Computed properties of Na2CdGeSe3S (Cm)

Na2CdGeSe3S was derived from K2CdGeSe4 (I-42m; itself a constructed crystal) by replacing K by Na, then replacing 25% of the Se by S in an ordered pattern.

PBEsol: plane-wave DFT, gave the structure
HSE06: hybrid DFT, at the PBEsol geometry
r2SCAN: meta-GGA DFT, relaxed for itself

Computing times, on virtual CPUs of a shared AMD EPYC server
Method | k-points | One run
PBEsol | 5×5×5 | 61 s on 1 CPU
r2SCAN | 5×5×5 | 50 s on 1 CPU
HSE06 | 3×3×3 | 63 s on 1 CPU
DD-RSH-CAM | 3×3×3 | 89 s on 1 CPU
One run is the wall time to compute the 8-atom cell from scratch, at fixed geometry with those k-points, plus any analysis of its bands, orbitals and charges, which differs between methods. One run of DD-RSH-CAM leaves out the run for its permittivity.

The formation energy's elemental references include the S8 molecule.

Property | Method and value
Band gap (eV) | PBEsol gives 1.43, HSE06 gives 2.43, r2SCAN gives 1.99
Formation energy (eV/atom) | PBEsol gives −0.715, r2SCAN gives −0.869
Volume per atom (Å³) | PBEsol gives 22.93, r2SCAN gives 23.75
Mean static permittivity | PBEsol gives 14.5, r2SCAN gives 14.4
Bulk modulus (GPa) | PBEsol gives 29, r2SCAN gives 28
Harmonic-mean electron mass (m_e) | PBEsol gives 0.412, r2SCAN gives 0.452

In PBEsol the valence edge is mainly Se p; the conduction edge is mainly Se p and Ge s.

At 0 K, PBEsol finds no imaginary vibration at the zone centre.

The crystal is monoclinic (Cm). Its primitive cell in extended XYZ format, in Å:
8
Lattice="-3.7162 3.7162 3.357 3.675 -3.675 3.2641 3.7699 3.7287 -3.3106" pbc="T T T"
Na -0.106 3.666 3.249
Na 3.779 0.16 3.202
Ge -0.009 0.009 3.316
S -1.268 1.268 1.954
Se 1.314 1.361 4.767
Se 1.327 -1.327 1.88
Se 2.409 2.414 1.456
Cd 3.604 -3.604 3.302

Ge has 1 S at 2.24 and 3 Se at 2.37 to 2.38 Å.